Relaxed point defects in AsAlZn3MgS4 (P1)

Each is one defect in a periodic cell, named by the atoms that it adds and removes. Nearby atoms may have rearranged, and its site needn't be the most stable one. Unless it was free, the lattice is the bulk crystal's, which may come from another functional.

P in place of one S atom (Al5As5Mg5PS19Zn15, charge +1), loosely relaxed in r2SCAN:
50
Lattice="7.8308 6.6366 0.0423 -3.3665 8.5755 4.6433 3.4157 -2.8575 9.3197" pbc="T T T"
As 0.029 0.032 0.006
S -0.166 3.51 1.721
Zn 6.738 7.975 1.681
Zn 2.01 3.446 2.312
S 3.332 5.281 2.707
Mg 5.627 4.729 3.476
Mg -1.182 4.844 3.467
S 6.738 6.9 3.839
S -0.025 6.965 3.872
As 2.524 1.747 4.028
Zn 1.197 -0.277 4.305
Zn 2.254 6.573 4.414
Zn 3.373 13.159 4.431
As 3.389 8.612 4.74
Al 4.647 1.477 5.269
Al 5.607 8.127 5.413
Al -1.157 8.159 5.506
S 5.651 3.507 5.616
S 6.737 10.136 5.584
Zn 7.948 3.193 6.328
P -0.057 10.13 6.288
Zn 1.006 3.437 6.433
S 2.313 5.263 6.377
S 9.001 5.313 6.437
Zn 2.287 9.887 6.428
S 3.379 11.959 6.457
Zn 4.495 4.863 7.215
Zn 5.505 11.432 7.229
S 4.413 0.42 7.302
S -1.162 6.839 7.368
S 5.583 6.991 7.4
Mg 1.183 6.61 8.11
Mg 7.882 6.621 8.136
S 1.147 2.184 8.377
S 7.864 2.177 8.523
S 2.424 8.69 8.517
Zn 3.419 1.801 8.99
Zn 4.622 8.272 9.253
As 4.529 3.86 9.361
As 5.653 10.4 9.352
Al 6.784 3.533 10.023
Al 7.884 10.109 10.048
S 1.17 5.451 10.279
S 7.876 5.516 10.325
Zn 3.435 5.163 11.038
S 4.452 7.232 11.354
Zn -0.025 6.824 11.837
Zn 6.687 6.832 11.95
S 7.797 8.955 12.02
Mg 3.28 8.614 13.025

P in place of one S atom (Al5As5Mg5PS19Zn15, charge +3), loosely relaxed in r2SCAN:
50
Lattice="7.8308 6.6366 0.0423 -3.3665 8.5755 4.6433 3.4157 -2.8575 9.3197" pbc="T T T"
As 7.695 6.516 0.15
S 0.098 3.394 1.707
Zn 6.787 8.042 1.779
Zn 2.188 3.048 2.616
S 3.197 5.252 2.807
Mg -0.917 4.765 3.379
Mg 5.526 4.942 3.405
S -0.019 6.993 3.821
S 6.731 7.005 3.906
Zn 1.162 -0.095 4.525
Zn 2.195 6.602 4.476
Zn 3.638 11.304 4.562
As 2.318 1.952 4.69
As 3.451 8.81 4.7
Al 4.52 1.561 5.435
Al -1.204 8.1 5.415
P 2.938 13.32 5.403
S 5.647 3.591 5.549
Al 5.693 8.296 5.471
S -0.134 10.141 5.644
S 6.794 10.301 5.635
Zn 7.908 3.367 6.193
Zn 1.295 3.33 6.308
Zn 1.917 9.413 6.383
S 2.279 5.452 6.479
S 8.973 5.337 6.556
Zn 4.479 4.958 7.161
S 4.464 0.321 7.388
S -1.181 7.077 7.445
S 5.584 7.077 7.374
Zn 6.091 11.492 7.455
Mg 7.87 6.713 8.214
Mg 1.143 6.652 8.252
S 1.17 2.243 8.407
S 2.268 8.815 8.544
S 7.994 2.121 8.756
Zn 3.433 1.746 9.026
Zn 4.549 8.321 9.079
As 4.529 3.839 9.264
As 5.635 10.396 9.448
Al 6.695 3.478 10.121
Al 7.924 10.085 10.059
S 7.935 5.381 10.3
S 1.143 5.442 10.363
Zn 3.441 5.138 10.945
S 4.508 7.213 11.136
Zn 6.682 6.714 11.67
S 8.07 8.693 11.84
Zn -0.091 6.747 11.876
Mg 3.384 8.522 12.832

P in place of one S atom (Al5As5Mg5PS19Zn15, charge +2, atomic moments summing to 0.6 μB), relaxed in r2SCAN:
50
Lattice="7.8308 6.6366 0.0423 -3.3665 8.5755 4.6433 3.4157 -2.8575 9.3197" pbc="T T T"
As 7.776 6.57 0.11
Zn 6.738 7.977 1.738
S -0.033 3.417 1.803
Zn 2.101 3.001 2.596
S 3.333 5.141 2.709
Mg 5.621 4.643 3.472
Mg -1.14 4.782 3.46
S 0.003 6.975 3.808
S 6.647 6.886 3.869
Zn 3.316 13.078 4.298
Zn 2.046 6.12 4.378
Zn 1.127 -0.178 4.476
As 2.319 1.873 4.664
As 3.547 9.268 4.935
Al -1.18 8.157 5.414
Al 4.503 1.476 5.464
Al 5.766 8.304 5.467
S 5.637 3.484 5.612
S -0.147 10.192 5.633
S 6.972 10.216 5.646
P 3.563 11.396 6.028
Zn 7.911 3.215 6.336
Zn 1.364 3.219 6.351
S 8.952 5.282 6.54
S 2.339 5.381 6.481
Zn 1.856 9.882 6.668
Zn 5.624 11.478 7.133
Zn 4.545 4.915 7.189
S 4.421 0.317 7.433
S -1.226 7.005 7.38
S 5.59 7.063 7.37
Mg 1.07 6.624 8.159
Mg 7.876 6.659 8.224
S 1.194 2.18 8.455
S 7.842 2.162 8.498
S 2.25 8.729 8.594
Zn 3.449 1.731 9.098
Zn 4.582 8.383 9.08
As 4.547 3.828 9.306
As 5.648 10.486 9.32
Al 6.763 3.485 10.043
Al 7.911 10.142 9.974
S 1.165 5.478 10.307
S 7.853 5.477 10.424
Zn 3.452 5.163 10.926
S 4.496 7.238 11.137
Zn 6.663 6.952 11.837
Zn -0.076 6.771 11.878
S 7.86 8.982 11.924
Mg 3.364 8.572 12.81

P in place of one S atom (Al10As10Mg10PS39Zn30, charge -1), relaxed in r2SCAN:
100
Lattice="2.3131 -9.5139 9.3094 -10.0408 -2.8181 9.2557 1.1073 -10.4749 -9.3084" pbc="T T T"
S 0.001 -10.222 -5.493
Al -1.1 -8.917 -3.956
S -1.1 -13.551 -3.672
S 0.023 -6.925 -3.706
Zn 1.182 -13.912 -3.019
S -4.477 -11.792 -2.876
Zn -2.282 -12.187 -2.133
Zn -1.167 -5.546 -2.129
S -1.155 -10.06 -1.972
S -0.045 -3.412 -1.979
Mg 1.136 -10.472 -1.175
Mg -5.587 -10.444 -1.2
S -4.455 -8.285 -0.852
S 1.158 -14.968 -0.842
Zn -3.28 -15.395 -0.262
Zn -1.07 -2.066 -0.251
Zn -2.158 -8.704 -0.229
As -8.899 -13.27 -0.046
As -2.188 -13.297 -0.02
As -1.077 -6.602 -0.015
Al -6.676 -13.655 0.685
Al 0.047 -13.672 0.694
Al 1.144 -7.019 0.713
S -5.561 -11.658 0.941
S 0.058 -18.334 0.954
S 1.167 -11.682 0.967
Zn -3.271 -11.99 1.641
Zn 2.336 -18.677 1.662
S -3.326 -16.56 1.784
S -2.216 -9.923 1.772
Zn -2.16 -5.379 1.757
S -1.101 -3.238 1.759
Zn -1.133 -16.959 2.521
Zn -6.767 -10.276 2.5
Zn -0.026 -10.281 2.537
S -5.66 -8.166 2.646
S -6.729 -14.821 2.656
S -0.002 -14.833 2.674
S 1.126 -8.184 2.675
Mg -4.441 -15.212 3.457
Mg 2.295 -15.225 3.468
Mg -3.343 -8.561 3.459
Mg -2.217 -1.938 3.465
S -3.304 -13.052 3.801
P -2.2 -6.428 3.797
Zn -2.117 -20.143 4.388
Zn -7.752 -13.471 4.371
Zn -1.015 -13.487 4.406
Zn -6.625 -6.793 4.379
Zn -0.023 -6.821 4.394
As -7.733 -18.057 4.614
As -1.02 -18.047 4.639
As -6.655 -11.379 4.611
As 0.073 -11.388 4.645
As -5.548 -4.698 4.65
Al -5.509 -18.401 5.335
Al -4.423 -11.759 5.343
Al -3.287 -5.125 5.324
Al 2.306 -11.762 5.36
S -4.388 -16.405 5.602
S -3.306 -9.79 5.618
Zn -2.109 -16.738 6.304
Zn -7.736 -10.069 6.277
Zn -1.01 -10.067 6.31
Zn -6.647 -3.41 6.295
S -1.05 -14.657 6.435
S -7.79 -14.64 6.404
S -6.682 -7.985 6.412
S 0.067 -8.005 6.465
Zn -5.607 -15.041 7.162
Zn -4.485 -8.38 7.168
S -5.566 -19.572 7.311
S -4.477 -12.923 7.314
S -3.394 -6.255 7.355
Mg -2.178 -13.314 8.115
Mg -1.092 -6.658 8.099
Mg -7.799 -6.642 8.093
S -7.771 -11.131 8.425
S -1.049 -11.148 8.461
S -6.678 -4.473 8.454
Zn -6.6 -18.228 9.025
Zn -5.492 -11.58 9.047
As -5.5 -16.138 9.272
As -4.392 -9.486 9.282
Al -3.261 -16.497 9.994
Al -2.16 -9.859 10.004
S -2.149 -14.513 10.239
S -7.761 -7.843 10.237
Zn -6.588 -14.828 10.93
Zn -5.482 -8.179 10.945
S -6.647 -19.41 11.055
S -5.524 -12.75 11.076
Zn -3.327 -13.164 11.825
Zn -8.985 -6.481 11.816
S -2.204 -11.018 11.979
Mg -6.647 -11.389 12.74
S -6.618 -15.883 13.088
S -5.506 -9.229 13.101
S -6.618 -12.589 14.89
Zn -7.81 -11.22 16.462

P in place of one S atom (Al10As10Mg10PS39Zn30, atomic moments summing to 0.6 μB), relaxed in r2SCAN:
100
Lattice="2.3131 -9.5139 9.3094 -10.0408 -2.8181 9.2557 1.1073 -10.4749 -9.3084" pbc="T T T"
S 0.001 -10.201 -5.493
Al -1.112 -8.904 -3.955
S -1.106 -13.493 -3.655
S 0.014 -6.916 -3.695
Zn 1.147 -13.895 -2.971
S -4.491 -11.799 -2.885
Zn -2.301 -12.149 -2.107
Zn -1.187 -5.545 -2.129
S -1.16 -10.044 -1.969
S -0.061 -3.415 -1.976
Mg -5.603 -10.451 -1.204
Mg 1.13 -10.471 -1.181
S -4.467 -8.292 -0.859
S 1.154 -14.969 -0.833
Zn -1.078 -2.061 -0.262
Zn -3.286 -15.382 -0.244
Zn -2.169 -8.698 -0.24
As -8.905 -13.271 -0.043
As -2.191 -13.287 -0.016
As -1.086 -6.598 -0.009
Al -6.68 -13.654 0.678
Al 0.041 -13.665 0.702
Al 1.136 -7.015 0.707
S -5.564 -11.658 0.945
S 0.063 -18.333 0.959
S 1.175 -11.68 0.964
Zn -3.276 -11.984 1.643
Zn 2.347 -18.656 1.661
Zn -2.189 -5.325 1.699
S -3.331 -16.557 1.786
S -2.208 -9.91 1.767
S -1.126 -3.212 1.758
Zn -1.138 -16.954 2.517
Zn -6.754 -10.261 2.501
Zn -0.027 -10.307 2.527
S -6.744 -14.826 2.655
S -0.006 -14.832 2.674
S -5.601 -8.155 2.66
S 1.122 -8.192 2.683
Mg -4.446 -15.205 3.453
Mg 2.29 -15.225 3.473
Mg -3.274 -8.543 3.458
Mg -2.234 -1.898 3.461
S -3.309 -13.045 3.799
P -2.162 -6.282 3.806
Zn -2.127 -20.143 4.386
Zn -7.757 -13.461 4.367
Zn -1.021 -13.492 4.403
Zn 0.001 -6.942 4.412
Zn -6.633 -6.82 4.385
As -1.035 -18.049 4.629
As -6.649 -11.371 4.609
As 0.078 -11.395 4.641
As -5.53 -4.725 4.634
As 1.094 -4.739 4.64
Al -5.561 -18.449 5.315
Al -4.42 -11.748 5.339
Al 2.312 -11.777 5.358
Al -3.28 -5.04 5.401
S -4.452 -16.447 5.58
S -3.297 -9.759 5.608
Zn -2.136 -16.755 6.29
Zn -7.742 -10.068 6.272
Zn -1.019 -10.097 6.305
Zn -6.636 -3.421 6.302
S -7.797 -14.652 6.393
S -1.074 -14.669 6.427
S -6.682 -7.987 6.418
S 0.074 -8.022 6.474
Zn -5.609 -15.038 7.156
Zn -4.489 -8.373 7.171
S -5.589 -19.575 7.295
S -4.482 -12.919 7.31
S -3.384 -6.24 7.365
Mg -2.183 -13.307 8.099
Mg -1.089 -6.657 8.119
Mg -7.811 -6.642 8.088
S -7.776 -11.128 8.428
S -6.678 -4.479 8.45
S -1.051 -11.144 8.456
Zn -6.599 -18.223 9.023
Zn -5.493 -11.575 9.041
As -5.492 -16.136 9.263
As -4.397 -9.476 9.28
Al -3.258 -16.506 9.993
Al -2.164 -9.853 10
S -2.154 -14.509 10.229
S -7.776 -7.841 10.239
Zn -6.583 -14.834 10.926
Zn -5.491 -8.169 10.937
S -6.634 -19.392 11.052
S -5.515 -12.757 11.067
Zn -3.324 -13.16 11.82
Zn -9.007 -6.456 11.762
S -2.22 -11.017 11.974
Mg -6.632 -11.411 12.734
S -6.608 -15.887 13.082
S -5.533 -9.236 13.092
S -6.602 -12.606 14.883
Zn -7.781 -11.241 16.462
